Relaxed structures: amorphous SiO2/HfO2 with an oxide layer of 50% Eu and 50% Ga

Each slab has the added oxide between SiO2 below and HfO2 above. Learned potentials melted, quenched and relaxed it. DFT then relaxed only its middle, for up to 12 steps.

A slab (Eu4Ga4Hf24O108Si24), relaxed in r2SCAN:
164
Lattice="10.5 0 0 0 10.5 0 0 0 29" pbc="T T F"
O 5.556 5.339 5.264
O 2.915 6.08 5.291
O 3.831 10.454 5.304
O 4.749 7.971 5.385
O 6.627 9.704 5.408
O 1.243 9.675 5.539
O 7.293 3.114 5.817
Si 4.431 6.442 5.77
O 9.223 9.119 5.807
Si 5.069 9.499 5.844
O 1.045 4.351 5.925
O 0.517 7.113 5.923
Si 2.395 0.167 6.102
O 1.891 1.73 6.157
O 9.864 2.401 6.228
Si 1.555 5.878 6.181
Si 6.113 4.17 6.263
Si 0.204 8.68 6.315
Si 7.862 9.688 6.484
Si 0.844 2.901 6.661
O 4.822 3.277 6.735
Si 8.362 2.306 6.794
O 8.015 0.734 6.973
O 4.457 6.346 7.384
O 5.171 9.845 7.443
O 6.718 4.893 7.602
O 2.683 10.059 7.589
O 7.599 8.615 7.699
O 1.917 5.953 7.762
O 0.293 8.938 7.922
Si 4.509 2.993 8.315
O 8.348 3.036 8.265
O 0.941 3.118 8.275
Si 3.371 5.82 8.447
Si 4.021 10.445 8.424
O 3.85 1.557 8.514
Si 7.117 3.914 8.845
O 3.652 4.265 8.864
O 5.893 2.94 9.149
O 9.829 6.86 9.198
Si 10.411 8.373 9.352
Si 7.599 8.988 9.36
O 3.371 6.905 9.661
O 6.604 10.215 9.737
Si 0.54 3.111 9.838
O 9.16 9.306 9.815
O 7.921 4.917 9.856
O 3.867 9.607 9.877
O 0.067 4.62 10.164
Si 9.335 5.651 10.17
O 1.286 8.507 10.223
O 7.212 7.76 10.394
Si 2.885 8.243 10.429
O 10 2.146 10.79
O 1.789 2.583 10.783
Ga 5.387 0.004 11.061
O 4.517 1.537 11.317
O 6.231 3.657 11.629
O 9.129 6.371 11.629
Si 7.817 7.346 11.871
Si 0.677 2.177 11.97
O 3.228 8.146 11.966
Si 4.897 2.899 12.104
O 3.704 4.005 12.226
O 8.386 8.746 12.634
O 5.835 9.773 12.659
O 1.019 0.866 12.933
O 6.837 6.636 12.878
O 0.611 3.451 12.972
Ga 2.328 3.96 13.373
Si 7.246 9.666 13.395
Eu 6.872 4.518 13.477
O 8.067 0.608 13.599
O 5.325 2.534 13.671
Ga 2.789 8.389 13.689
O 3.227 10.217 13.963
Si 2.121 0.881 14.216
O 1.053 8.163 14.279
O 2.787 2.358 14.36
O 2.3 5.464 14.451
O 8.122 3.101 14.681
Eu 9.897 9.631 14.662
O 4.064 7.728 14.909
O 7.065 9.172 14.902
Si 7.787 1.581 14.954
O 5.348 4.707 15.182
O 1.226 0.411 15.511
Eu 5.032 9.79 15.501
O 6.324 1.304 15.643
Hf 4.71 2.675 15.568
Eu 0.543 6.457 15.609
Hf 3.847 5.865 15.7
O 9.283 7.897 15.925
O 8.873 0.839 15.97
O 3.76 1.049 16.385
O 3.223 3.973 16.445
O 2.324 6.902 16.859
Ga 2.136 0.869 17.23
O 0.442 1.837 17.675
O 5.344 2.928 17.715
O 4.962 9.063 17.669
O 10.091 6.255 17.764
O 10.266 9.448 17.848
Hf 9.191 0.748 17.917
O 4.517 5.999 17.897
Hf 8.883 7.922 17.873
Hf 3.42 7.851 18.248
Hf 3.603 3.79 18.345
O 2.368 9.753 18.269
O 7.8 9.765 18.382
O 7.16 7.373 18.771
O 8.079 1.977 18.854
O 2.662 2.085 18.858
O 1.858 4.532 19.035
Hf 6.064 9.431 19.303
Hf 6.376 2.666 19.405
O 7.208 4.484 19.393
Hf 5.981 5.934 19.431
Hf 0.821 2.671 19.464
Hf 0.555 5.959 19.458
Hf 0.855 9.329 19.512
O 1.953 7.548 19.579
O 5.4 0.731 19.828
O 10.395 0.715 19.912
O 4.779 7.805 19.937
O 9.928 7.81 19.892
O 4.719 4.232 19.993
O 10.089 4.231 19.988
O 0.797 2.5 21.577
O 6.047 2.501 21.575
O 0.798 6.001 21.579
O 6.048 6.002 21.577
O 0.801 9.495 21.581
O 6.049 9.498 21.578
O 3.52 2.508 21.771
O 8.77 2.499 21.769
O 3.519 6.011 21.773
O 8.771 6.003 21.773
O 3.52 9.506 21.772
O 8.772 9.5 21.772
Hf 4.635 0.756 22.058
Hf 9.886 0.751 22.059
Hf 4.635 4.259 22.059
Hf 9.885 4.252 22.059
Hf 4.638 7.758 22.061
Hf 9.889 7.752 22.064
Hf 2.05 2.507 23.161
Hf 7.298 2.5 23.159
Hf 2.05 6.007 23.165
Hf 7.3 6.001 23.162
Hf 2.053 9.505 23.166
Hf 7.301 9.5 23.162
O 0.754 0.757 23.534
O 6.003 0.755 23.533
O 0.754 4.257 23.535
O 6.004 4.255 23.533
O 0.759 7.751 23.54
O 6.008 7.752 23.535
O 3.196 0.758 23.583
O 8.445 0.75 23.584
O 8.445 4.249 23.582
O 3.196 4.258 23.585
O 3.202 7.759 23.592
O 8.45 7.752 23.59

A slab (Eu4Ga4Hf24O108Si24), relaxed in r2SCAN:
164
Lattice="10.5 0 0 0 10.5 0 0 0 29" pbc="T T F"
O 7.792 6.409 5.326
O 9.318 0.576 5.44
O 5.131 6.697 5.434
O 4.4 3.028 5.516
O 6.5 4.325 5.479
O 0.735 9.336 5.464
O 9.634 3.344 5.61
O 1.735 3.892 5.701
O 2.828 7.731 5.723
O 7.236 1.981 5.765
O 10.344 5.91 5.817
Si 6.416 5.857 5.901
Si 8.843 1.992 6.1
Si 5.953 2.95 6.081
O 9.013 8.357 6.08
Si 0.259 4.372 6.22
Si 9.833 9.723 6.176
Si 9.035 6.769 6.282
Si 2.049 9.017 6.321
Si 3.193 3.701 6.429
O 2.794 10.474 6.429
Si 3.943 6.858 6.537
O 3.531 5.275 6.91
O 6.294 5.914 7.53
O 3.059 2.506 7.552
O 9.304 1.963 7.669
O 5.747 2.725 7.67
Si 2.815 0.906 7.781
O 0.318 4.396 7.848
O 4.352 7.884 7.773
O 1.593 8.544 7.804
O 9.842 10.011 7.776
O 8.743 6.346 7.854
Si 10.226 0.905 8.503
O 1.346 0.961 8.472
Si 7.461 5.685 8.632
O 3.918 0.04 8.666
O 7.516 4.09 8.949
Si 4.206 8.965 8.986
Si 6.312 3.01 9.17
Si 1.03 4.895 9.248
O 1.296 6.465 9.162
Si 1.558 8.021 9.303
O 2.491 4.307 9.653
O 5.649 9.038 9.651
O 4.994 3.504 9.937
O 9.86 1.009 10.047
O 6.841 6.277 10.012
O 3.002 8.413 9.95
O 0.316 8.712 10.018
O 6.925 1.848 10.124
O 0.031 4.682 10.53
O 8.096 9.009 10.456
Si 3.74 4.159 10.694
Si 9.555 8.598 11.008
Si 6.559 9.062 10.958
O 4.434 5.584 11.202
O 9.336 6.991 11.256
Si 5.939 6.223 11.385
Si 10.041 0.894 11.645
Si 7.058 1.44 11.707
O 3.188 3.132 11.832
Si 10.226 5.685 11.777
O 6.416 10.432 11.809
O 6.037 7.807 11.867
O 9.991 9.804 12.062
O 0.896 1.599 12.155
O 8.643 1.558 12.199
O 0.982 6.411 12.49
O 6.701 5.48 12.607
O 6.284 2.317 12.802
Si 2.152 2.408 12.877
O 9.271 5.009 12.912
Ga 8.076 6.445 13.459
O 9.062 8.007 13.636
O 1.453 3.606 13.71
O 2.916 1.397 13.894
Ga 0.399 7.42 13.923
Eu 7.53 3.667 14.216
Eu 5.229 0.949 14.56
O 7.062 10.384 14.619
O 1.821 8.148 14.758
Ga 8.551 9.448 14.822
O 7.641 5.805 15.114
Hf 0.679 4.301 15.331
O 10.417 6.216 15.315
O 10.122 10.268 15.416
O 5.857 2.924 15.508
O 9.362 3.465 15.624
Eu 1.797 0.62 15.88
O 4.038 10.247 16.133
O 8.615 8.347 16.363
O 2.012 5.316 16.483
O 1.29 2.83 16.625
Hf 1.849 7.402 16.563
Hf 8.735 6.265 16.756
O 1.413 9.353 17.136
Hf 5.798 3.367 17.434
O 7.551 4.377 17.444
Hf 9.929 9.585 17.392
O 7.424 1.89 17.556
O 3.98 2.262 17.56
O 3.647 7.474 17.554
O 10.056 1.048 17.74
Hf 9.254 2.877 17.65
O 4.361 4.784 17.698
O 0.085 7.375 17.682
Hf 2.595 3.8 17.902
Hf 4.374 9.349 17.863
O 7.409 6.798 18.097
O 9.914 4.911 18.191
O 5.663 0.088 18.774
O 8.298 9.78 18.879
O 3.063 10.253 18.881
O 2.244 5.28 19.225
Hf 7.363 1.051 19.337
Hf 4.13 6.268 19.304
Ga 7.451 8.181 19.27
Hf 3.942 1.391 19.419
Hf 0.576 6.473 19.438
O 5.764 2.44 19.733
O 2.418 2.658 19.667
O 8.74 2.732 19.694
Eu 7.735 5.07 19.665
O 5.552 7.992 19.685
O 5.621 5.163 19.807
O 9.14 7.393 19.932
O 2.07 7.671 19.866
O 0.394 1.253 21.478
O 3.891 1.254 21.478
O 7.392 1.255 21.479
O 0.394 6.504 21.47
O 3.894 6.505 21.47
O 7.396 6.505 21.471
O 0.394 3.78 21.668
O 3.891 3.78 21.665
O 7.393 3.781 21.667
O 0.394 9.032 21.667
O 3.899 9.033 21.667
O 7.397 9.034 21.664
Hf 2.142 2.663 21.96
Hf 5.641 2.665 21.957
Hf 9.142 2.665 21.959
Hf 2.146 7.917 21.95
Hf 5.647 7.917 21.951
Hf 9.144 7.916 21.953
Hf 0.394 0 23.061
Hf 3.896 0 23.061
Hf 7.396 0.001 23.061
Hf 0.395 5.252 23.055
Hf 3.893 5.253 23.053
Hf 7.394 5.253 23.055
O 2.142 1.293 23.436
O 5.639 1.297 23.433
O 9.146 1.295 23.433
O 2.143 6.545 23.423
O 5.644 6.548 23.425
O 9.147 6.546 23.427
O 2.144 4.103 23.485
O 5.642 4.107 23.479
O 9.143 4.105 23.482
O 2.147 9.351 23.48
O 5.649 9.354 23.483
O 9.142 9.352 23.485

A slab (Eu4Ga4Hf24O108Si24), relaxed in r2SCAN:
164
Lattice="10.5 0 0 0 10.5 0 0 0 29" pbc="T T F"
O 3.676 7.601 5.389
O 3.082 10.198 5.523
O 5.307 5.463 5.604
O 2.122 2.226 5.686
O 2.661 4.949 5.679
O 0.123 4.007 5.881
O 5.762 9.239 5.896
Si 3.829 6.07 5.986
O 0.396 0.261 6.114
O 7.866 4.524 6.138
O 7.292 7.121 6.129
Si 4.127 9.036 6.068
O 8.884 2.026 6.239
Si 1.704 3.715 6.242
O 8.358 9.813 6.193
Si 1.979 0.696 6.261
Si 6.698 5.622 6.485
Si 9.169 3.607 6.563
Si 7.172 8.71 6.562
Si 9.377 0.523 6.691
O 3.804 6.419 7.569
O 4.008 9.13 7.685
O 1.901 3.538 7.845
O 2.336 0.606 7.856
O 6.119 5.39 8.037
O 9.402 3.874 8.148
O 7.287 8.563 8.196
O 9.405 0.626 8.318
O 8.967 6.445 8.432
Si 3.455 10.267 8.68
Si 4.685 5.792 8.76
Si 9.754 5.168 9.053
O 0.86 5.498 9.105
Si 8.414 7.812 9.106
O 4.608 0.813 9.203
Si 2.051 4.364 9.191
O 3.642 4.701 9.265
O 7.002 1.861 9.443
Si 8.44 1.04 9.611
O 9.704 8.532 9.686
O 4.994 6.713 9.998
O 2.896 9.53 10.013
Si 5.522 1.69 10.225
O 2.02 3.416 10.5
O 7.584 7.336 10.472
O 7.949 10.233 10.521
O 9.459 1.819 10.601
O 9.422 5.075 10.634
O 4.692 2.939 10.83
Si 6.034 7.434 10.931
O 5.622 9.001 10.875
O 0.999 0.241 11.148
Si 3.357 3.645 11.487
Si 2.169 9.639 11.46
Si 6.673 10.037 11.523
O 5.919 0.935 11.636
Si 10.33 1.146 11.787
O 3.496 5.17 11.93
O 1.448 8.237 11.931
Eu 9.637 8.534 11.875
Si 9.548 5.01 12.247
O 8.366 3.904 12.536
O 5.971 6.959 12.474
O 9.521 0.123 12.734
O 0.674 4.701 12.676
O 3.087 10.118 12.694
O 0.257 2.252 12.844
O 2.783 2.904 12.849
O 9.317 6.483 12.944
O 7.221 9.258 12.863
Eu 2.342 6.483 13.19
Si 1.303 3.312 13.403
Si 6.334 8.066 13.645
Si 8.217 3.383 14.068
O 5.012 8.688 14.213
Ga 3.504 9.705 14.408
O 8.271 1.81 14.499
O 9.582 8.827 14.56
O 9.527 4.091 14.665
O 7.167 7.245 14.755
Hf 9.654 0.267 14.878
O 6.921 3.897 14.88
Ga 9.115 7.112 14.866
O 1.452 3.426 15.009
O 3.675 6.085 14.981
O 0.931 6.365 15.015
O 0.973 0.777 15.132
Eu 5.665 5.54 15.673
O 2.695 8.555 15.701
O 3.803 0.371 15.783
Hf 2.447 1.835 16.068
O 3.974 3.197 16.113
Hf 0.041 4.837 16.174
Ga 2.416 6.727 16.191
O 9.16 6.206 16.416
Eu 7.458 2.454 16.725
O 8.966 0.64 16.791
O 1.786 5.202 17.283
O 9.38 3.679 17.417
Hf 3.507 9.278 17.442
O 5.904 6.877 17.521
O 5.999 4.339 17.645
O 2.082 0.119 17.701
O 5.6 1.72 17.724
O 5.535 9.556 17.795
O 2.279 2.634 17.934
O 8.733 8.769 17.948
Hf 4.299 3.248 18.041
O 2.955 7.41 18.03
Ga 6.918 8.348 18.055
Hf 9.14 0.252 18.777
O 7.955 1.886 18.977
Hf 2.015 5.837 19.141
O 0.415 6.892 19.07
Hf 6.081 5.686 19.177
Hf 5.574 0.531 19.285
Hf 2.141 1.184 19.341
O 0.102 1.674 19.285
Hf 9.35 3.34 19.321
O 4.031 4.912 19.487
O 7.368 7.222 19.578
Hf 9.356 7.781 19.597
O 3.801 9.97 19.63
O 4.017 1.992 19.66
O 7.364 9.968 19.747
O 0.535 4.416 19.801
O 7.588 4.495 19.794
O 0.009 9.524 19.774
O 2.165 0.642 21.378
O 5.665 0.645 21.372
O 9.156 0.644 21.374
O 2.167 5.894 21.382
O 5.669 5.897 21.384
O 9.158 5.895 21.386
O 2.169 3.365 21.571
O 5.666 3.368 21.576
O 9.164 3.369 21.574
O 2.168 8.615 21.573
O 5.671 8.614 21.577
O 9.167 8.615 21.573
Hf 0.418 4.482 21.863
Hf 3.918 4.481 21.864
Hf 7.415 4.485 21.867
Hf 0.417 9.73 21.859
Hf 3.92 9.729 21.857
Hf 7.417 9.731 21.858
Hf 2.167 1.892 22.961
Hf 5.666 1.891 22.96
Hf 9.164 1.894 22.96
Hf 2.168 7.145 22.965
Hf 5.669 7.144 22.97
Hf 9.167 7.145 22.97
O 0.41 0.597 23.33
O 3.919 0.595 23.331
O 7.412 0.598 23.332
O 0.418 5.848 23.337
O 3.918 5.847 23.339
O 7.415 5.848 23.348
O 0.418 3.038 23.383
O 3.915 3.037 23.39
O 7.415 3.04 23.39
O 0.418 8.29 23.388
O 3.918 8.289 23.388
O 7.42 8.293 23.392

A slab (Eu4Ga4Hf24O108Si24), relaxed in r2SCAN:
164
Lattice="10.5 0 0 0 10.5 0 0 0 29" pbc="T T F"
O 2.317 4.683 5.169
O 10.159 4.002 5.331
O 4.77 3.497 5.362
O 4.715 6.122 5.44
O 7.372 3.883 5.721
Si 3.841 4.795 5.761
O 1.594 2.268 5.943
Si 1.159 3.825 5.958
O 6.919 7.622 5.973
O 6.469 1.469 6.195
Si 6.066 3.047 6.246
O 2.811 0.039 6.315
Si 8.874 3.632 6.283
O 8.157 9.908 6.316
Si 5.41 7.195 6.45
O 4.389 8.449 6.518
O 8.982 2.022 6.576
O 9.612 7.793 6.73
Si 7.846 0.887 6.872
Si 8.081 8.376 6.857
Si 2.26 1.358 7.092
Si 3.17 9.232 7.208
O 3.602 4.779 7.361
O 1.856 8.238 7.375
O 1.033 4.197 7.544
O 8.996 4.578 7.606
O 5.712 3.369 7.817
O 3.384 2.216 7.904
Si 0.318 7.854 7.851
O 5.585 6.609 7.965
O 1.217 0.791 8.194
Si 4.162 3.597 8.303
O 7.567 8.204 8.416
O 7.768 0.681 8.458
Si 10.361 4.846 8.458
O 0.245 6.421 8.624
O 3.718 9.927 8.585
O 10.392 9.069 8.827
Si 6.535 7.194 9.126
Si 0.634 10.389 9.425
O 5.669 0.774 9.719
Si 4.87 9.872 9.748
Si 7.185 1.41 9.807
O 7.419 3.04 9.827
O 3.874 3.946 9.809
O 7.257 5.901 9.814
O 9.677 4.473 9.924
O 5.666 8.378 9.975
O 10.074 0.719 10.291
Si 8.059 4.489 10.298
O 1.729 9.87 10.501
O 3.89 6.326 11.062
O 7.757 0.845 11.218
Si 3.802 4.724 11.241
O 4.17 9.853 11.214
Si 9.29 0.511 11.708
Si 2.64 10.256 11.784
O 5.242 4.246 11.879
O 7.86 4.617 11.911
O 2.559 4.299 12.132
O 2.611 1.252 12.237
Eu 4.529 7.845 12.34
O 9.322 9.512 12.36
Si 6.47 4.767 12.746
O 9.914 1.574 12.752
O 2.632 9.14 12.974
O 6.191 6.281 13.318
Eu 1.911 2.812 13.537
O 6.553 3.786 14.032
Ga 8.692 8.954 13.967
O 6.822 8.793 14.105
Ga 10.11 1.194 14.551
O 4.216 7.749 14.635
O 1.312 0.654 14.836
O 8.743 0.067 15.017
O 0.024 2.966 15.011
O 9.255 7.502 15.008
O 3.463 3.196 15.091
Hf 5.94 7.243 15.174
Eu 2.645 9.566 15.211
Si 6.642 4.006 15.613
Eu 6.619 0.079 15.682
O 4.315 0.701 15.663
O 8.094 4.482 16.013
Si 4.267 2.285 16.078
O 6.019 2.515 16.114
Ga 9.804 4.027 16.239
O 5.771 5.289 16.234
Si 10.236 7.269 16.271
O 0.971 8.362 16.281
O 0.193 5.668 16.539
O 6.041 8.691 16.543
O 4.129 2.672 17.695
O 9.63 7.64 17.759
O 9.625 3.089 17.852
O 7.252 0.221 18.043
O 2.015 0.065 18.091
O 9.999 0.097 18.118
O 1.647 3.614 18.234
O 4.678 7.082 18.171
O 4.81 0.014 18.269
O 7.189 7.054 18.26
O 6.86 3.577 18.372
Hf 6.005 5.463 18.399
O 1.746 7.012 18.401
Hf 0.724 8.92 18.417
Hf 0.611 1.765 18.505
Ga 0.892 5.337 18.498
Hf 5.889 1.752 18.614
Hf 5.874 8.763 18.556
O 9.733 5.33 19.391
Hf 8.622 0.062 19.629
Hf 3.202 3.464 19.61
Hf 8.533 3.562 19.594
O 4.453 5.057 19.581
Hf 8.659 7.104 19.611
Hf 3.352 0.024 19.674
Hf 3.295 7.002 19.667
O 9.792 8.808 19.918
O 9.763 1.843 19.974
O 4.501 1.853 20.041
O 4.436 8.752 19.993
O 1.958 1.758 20.076
O 7.266 1.766 20.127
O 7.296 5.341 20.114
O 1.982 8.868 20.085
O 7.265 8.877 20.076
O 2.023 5.24 20.163
O 8.404 0.044 21.765
O 3.153 0.051 21.757
O 8.402 3.55 21.764
O 3.151 3.553 21.761
O 8.398 7.049 21.763
O 3.146 7.06 21.759
O 0.627 0.052 21.952
O 5.878 0.051 21.957
O 0.625 3.553 21.953
O 5.878 3.551 21.958
O 0.622 7.053 21.952
O 5.873 7.051 21.955
Hf 1.743 1.802 22.242
Hf 1.74 5.305 22.243
Hf 6.99 5.303 22.249
Hf 1.742 8.803 22.241
Hf 6.991 8.801 22.248
Hf 6.993 1.8 22.25
Hf 4.406 0.05 23.342
Hf 9.661 0.048 23.344
Hf 9.658 3.55 23.346
Hf 4.406 3.55 23.345
Hf 4.403 7.052 23.343
Hf 9.656 7.051 23.345
O 3.114 1.803 23.714
O 8.367 1.803 23.72
O 3.111 5.307 23.714
O 8.364 5.303 23.719
O 3.113 8.807 23.715
O 8.364 8.8 23.721
O 0.307 1.8 23.765
O 5.555 1.8 23.771
O 0.305 5.302 23.768
O 5.551 5.302 23.771
O 0.306 8.801 23.768
O 5.554 8.799 23.77

A slab (Eu4Ga4Hf24O108Si24), relaxed in r2SCAN:
164
Lattice="10.5 0 0 0 10.5 0 0 0 29" pbc="T T F"
O 1.498 8.148 5.261
O 4.139 8.991 5.391
O 9.318 9.075 5.363
O 6.758 9.815 5.63
O 3.448 6.298 5.681
Si 2.994 7.885 5.864
Si 0.307 8.926 6.052
O 0.81 10.486 6.155
Si 5.265 9.789 6.317
Si 8.231 9.89 6.289
O 5.073 0.924 6.491
O 8.931 0.849 6.681
O 4.364 3.748 6.721
O 0.397 2.699 6.933
Si 3.603 5.219 6.942
Si 0.012 1.104 7.044
Si 4.455 2.186 7.328
O 2.082 4.79 7.372
O 2.952 1.601 7.527
O 2.825 8.132 7.472
O 10.45 8.149 7.47
O 5.263 8.869 7.694
O 8.076 9.159 7.722
Si 1.056 3.74 8.042
O 4.382 6.175 8.049
O 8.307 6.559 8.141
Si 4.171 7.804 8.33
Si 9.045 8.014 8.3
O 0.596 0.721 8.542
O 5.297 2.321 8.727
O 6.665 4.502 8.842
O 10.365 4.466 8.848
Si 2.056 1.378 8.86
O 1.788 2.929 9.276
Si 7.503 5.8 9.344
Si 5.856 3.414 9.758
O 2.914 0.581 9.923
O 9.452 8.14 9.866
O 3.854 8.193 9.868
O 6.533 6.845 10.13
Si 9.841 4.304 10.384
O 8.497 5.167 10.446
O 9.366 0.166 10.522
O 4.512 4.022 10.456
O 9.711 2.731 10.685
O 6.672 2.748 11.023
Si 9.069 9.171 11.056
O 7.47 9.041 11.279
Si 9.967 1.347 11.448
Si 2.633 0.746 11.506
Si 3.745 8.412 11.47
O 0.174 4.92 11.644
Si 6.663 7.655 11.553
O 1.053 0.974 11.729
Si 3.962 3.593 11.917
O 3.394 2.074 12.042
O 2.733 7.316 12.099
O 5.204 8.143 12.077
O 3.202 9.841 12.056
O 2.879 4.692 12.315
O 9.852 8.907 12.47
Si 6.503 2.718 12.665
O 7.341 6.822 12.718
O 9.206 1.288 12.866
O 5.2 3.704 12.974
Si 2.81 6.091 13.123
Si 0.365 4.635 13.204
O 6.248 1.337 13.413
O 7.764 3.45 13.404
O 0.818 3.141 13.508
Ga 9.563 10.223 13.714
O 1.301 5.883 13.784
O 9.644 5.021 14.29
O 3.816 6.191 14.335
Si 8.276 4.19 14.733
Eu 7.52 7.607 14.718
O 8.218 9.747 14.844
Ga 1.31 2.135 14.924
O 0.246 0.511 14.973
O 7.22 5.278 15.231
Eu 7.235 1.153 15.347
O 2.658 0.789 15.381
Eu 5.054 5.258 15.777
O 8.704 3.096 15.884
Ga 1.402 9.955 15.927
Eu 0.528 6.229 15.963
Ga 4.273 1.196 16.131
O 5.402 2.75 16.068
O 1.971 3.42 16.057
O 1.773 8.204 16.078
O 5.874 7.398 16.182
O 9.212 7.432 16.206
O 5.545 10.379 16.329
Hf 5.381 8.634 17.61
O 0.183 4.6 17.718
O 0.403 9.777 17.709
O 7.343 1.726 17.759
O 3.755 1.899 17.849
O 0.285 2.008 17.815
O 4.005 4.479 17.805
O 3.763 7.194 17.785
O 3.567 9.744 17.821
O 7.23 4.32 17.91
O 7.401 9.282 17.915
Hf 2.012 3.115 18.036
Hf 9.017 3.062 18.03
Hf 9.233 8.386 17.977
O 0.456 7.188 18.055
Hf 5.623 2.994 18.165
Hf 2.151 8.282 18.264
O 5.785 6.854 19.106
O 8.851 6.834 19.209
Hf 7.31 0.33 19.322
Hf 3.951 5.818 19.317
Hf 3.771 0.481 19.41
Hf 0.29 0.567 19.363
Hf 7.283 5.618 19.425
Hf 0.331 5.697 19.406
O 9.013 1.595 19.534
O 2.035 1.611 19.566
O 5.582 1.561 19.573
O 1.989 4.325 19.707
O 2.175 6.805 19.704
O 5.489 9.577 19.707
O 9.106 4.304 19.793
O 9.169 9.582 19.775
O 5.537 4.331 19.859
O 2.018 9.582 19.857
O 0.31 0.211 21.465
O 3.795 0.203 21.459
O 7.315 0.205 21.465
O 0.312 5.46 21.46
O 3.811 5.456 21.463
O 7.293 5.459 21.465
O 3.804 2.927 21.646
O 0.305 2.937 21.662
O 7.3 2.933 21.652
O 0.31 8.183 21.652
O 3.808 8.179 21.654
O 7.312 8.183 21.662
Hf 9.053 4.048 21.945
Hf 2.058 4.05 21.943
Hf 5.55 4.053 21.947
Hf 2.059 9.301 21.945
Hf 5.558 9.294 21.944
Hf 9.062 9.302 21.951
Hf 0.306 1.464 23.049
Hf 3.802 1.463 23.041
Hf 7.303 1.466 23.043
Hf 0.31 6.716 23.043
Hf 3.807 6.713 23.047
Hf 7.306 6.712 23.049
O 2.054 0.172 23.421
O 5.553 0.172 23.407
O 9.06 0.174 23.422
O 2.06 5.423 23.415
O 5.553 5.421 23.425
O 9.055 5.423 23.411
O 2.06 2.615 23.471
O 5.55 2.613 23.471
O 9.048 2.614 23.471
O 2.057 7.865 23.473
O 5.557 7.863 23.474
O 9.062 7.863 23.474

A slab (Eu4Ga4Hf24O108Si24), relaxed in r2SCAN:
164
Lattice="10.5 0 0 0 10.5 0 0 0 29" pbc="T T F"
O 9.98 6.447 5.215
O 8.835 9.25 5.236
O 8.344 1.584 5.643
O 1.002 4.284 5.561
Si 9.176 7.733 5.854
O 4.013 0.08 6.017
O 3.7 4.014 5.979
O 8.813 4.104 5.957
O 7.734 7.048 6.046
O 5.351 8.254 6.01
O 2.123 1.965 6.082
Si 10.143 5.045 6.056
Si 8.335 0.041 6.165
O 6.27 3.27 6.227
Si 2.203 3.553 6.387
O 1.362 9.98 6.441
Si 7.845 2.907 6.478
O 6.756 10.362 6.504
O 5.545 5.747 6.597
Si 5.262 9.753 6.633
Si 2.582 0.539 6.669
Si 6.294 7.138 6.727
Si 5.084 4.227 6.795
O 10.095 8.07 7.15
O 9.394 0.018 7.42
Si 0.196 9.522 7.506
O 10.331 5.324 7.658
O 1.98 3.914 7.975
O 7.871 2.614 8.093
O 4.989 9.603 8.22
O 2.798 0.661 8.269
O 6.611 7.559 8.274
O 4.756 4.007 8.365
Si 0.583 4.335 8.705
O 10.26 2.956 8.877
O 0.914 9.46 8.955
Si 5.891 8.648 9.204
Si 8.784 2.556 9.388
Si 2.067 10.413 9.603
O 8.699 1.032 9.848
Si 4.829 4.076 9.963
O 0.968 5.22 9.995
O 7.035 9.445 10.022
O 4.931 7.812 10.174
O 4.971 2.546 10.524
O 6.122 4.936 10.466
O 3.122 9.607 10.534
O 8.28 3.481 10.578
O 3.491 4.719 10.601
O 1.148 0.703 10.749
Si 7.808 0.112 10.805
Si 2.172 5.54 11.031
O 2.596 7.107 11.182
Si 3.753 8.248 11.183
Si 7.281 4.385 11.487
O 6.743 0.928 11.678
O 9.099 10.057 11.679
Si 5.602 2.054 11.948
Si 0.183 0.272 11.993
O 8.176 5.39 12.309
O 1.562 5.043 12.442
O 6.394 3.396 12.516
O 4.511 8.462 12.618
O 10.331 1.625 12.845
O 4.476 1.459 12.916
O 0.527 9.538 12.978
O 7.211 9.035 13.463
Ga 9.162 9.204 13.469
Si 5.816 8.178 13.63
O 6.188 6.605 13.734
Si 2.002 4.969 13.986
O 2.995 3.719 14.273
Si 9.716 1.675 14.384
Eu 8.624 5.527 14.402
O 2.926 6.251 14.372
Ga 3.863 2.079 14.491
O 8.904 0.242 14.561
O 8.673 2.91 14.597
O 9.312 7.908 14.835
O 0.627 4.848 14.891
Eu 5 5.113 14.859
O 5.293 8.72 15.095
O 5.317 2.925 15.215
O 0.438 1.78 15.447
O 7.109 4.712 15.738
Eu 3.199 8.012 15.781
O 3.244 1.131 15.936
Eu 7.24 9.75 15.899
Hf 7.108 2.729 16.017
O 1.322 9.513 16.103
Ga 0.039 8.164 16.201
O 5.887 0.814 16.34
O 4.598 6.349 16.638
O 1.326 6.912 16.615
Hf 1.444 0.799 16.811
O 9.309 6.071 16.772
O 8.291 1.289 16.897
Hf 0.524 5.128 16.888
Hf 4.573 1.532 17.64
O 3.39 3.144 17.787
O 10.018 3.449 17.825
O 9.638 8.635 17.794
O 6.277 2.946 17.934
O 3.633 8.32 18.017
O 6.789 8.393 17.987
O 2.835 0.516 18.374
Hf 5.149 6.957 18.377
Hf 8.499 6.965 18.397
O 0.153 0.715 18.491
Ga 9.027 1.786 18.456
O 1.518 5.036 18.689
O 6.917 5.8 18.689
O 5.192 0.227 19.173
Hf 3.103 4.006 19.487
O 4.614 5.374 19.469
O 9.657 5.945 19.514
Hf 3.337 9.507 19.537
O 8.342 0.316 19.575
Hf 6.421 4.038 19.559
Hf 10.104 9.586 19.56
Hf 10.356 4.151 19.678
Hf 6.741 9.623 19.683
O 8.432 3.113 19.949
O 1.438 8.812 19.981
O 5.048 8.277 20.14
O 8.451 8.287 20.106
O 4.854 2.917 20.158
O 1.45 2.98 20.201
O 3.179 4.209 21.747
O 6.684 4.213 21.75
O 10.181 4.21 21.744
O 3.195 9.463 21.755
O 6.69 9.464 21.76
O 10.186 9.46 21.756
O 3.186 1.687 21.945
O 10.186 1.686 21.938
O 3.186 6.939 21.942
O 6.685 6.94 21.949
O 10.186 6.939 21.943
O 6.686 1.69 21.951
Hf 1.435 2.804 22.229
Hf 4.935 2.805 22.236
Hf 8.437 2.805 22.232
Hf 1.437 8.055 22.237
Hf 4.937 8.056 22.241
Hf 8.437 8.058 22.242
Hf 3.187 0.221 23.336
Hf 6.687 0.222 23.341
Hf 10.188 0.223 23.334
Hf 3.182 5.469 23.329
Hf 6.684 5.47 23.334
Hf 10.184 5.468 23.327
O 1.432 4.179 23.697
O 4.933 4.179 23.703
O 8.435 4.181 23.701
O 1.439 9.43 23.706
O 4.938 9.432 23.711
O 8.438 9.431 23.714
O 1.434 1.372 23.76
O 4.934 1.372 23.765
O 8.441 1.373 23.762
O 1.435 6.619 23.758
O 4.931 6.619 23.765
O 8.437 6.62 23.762
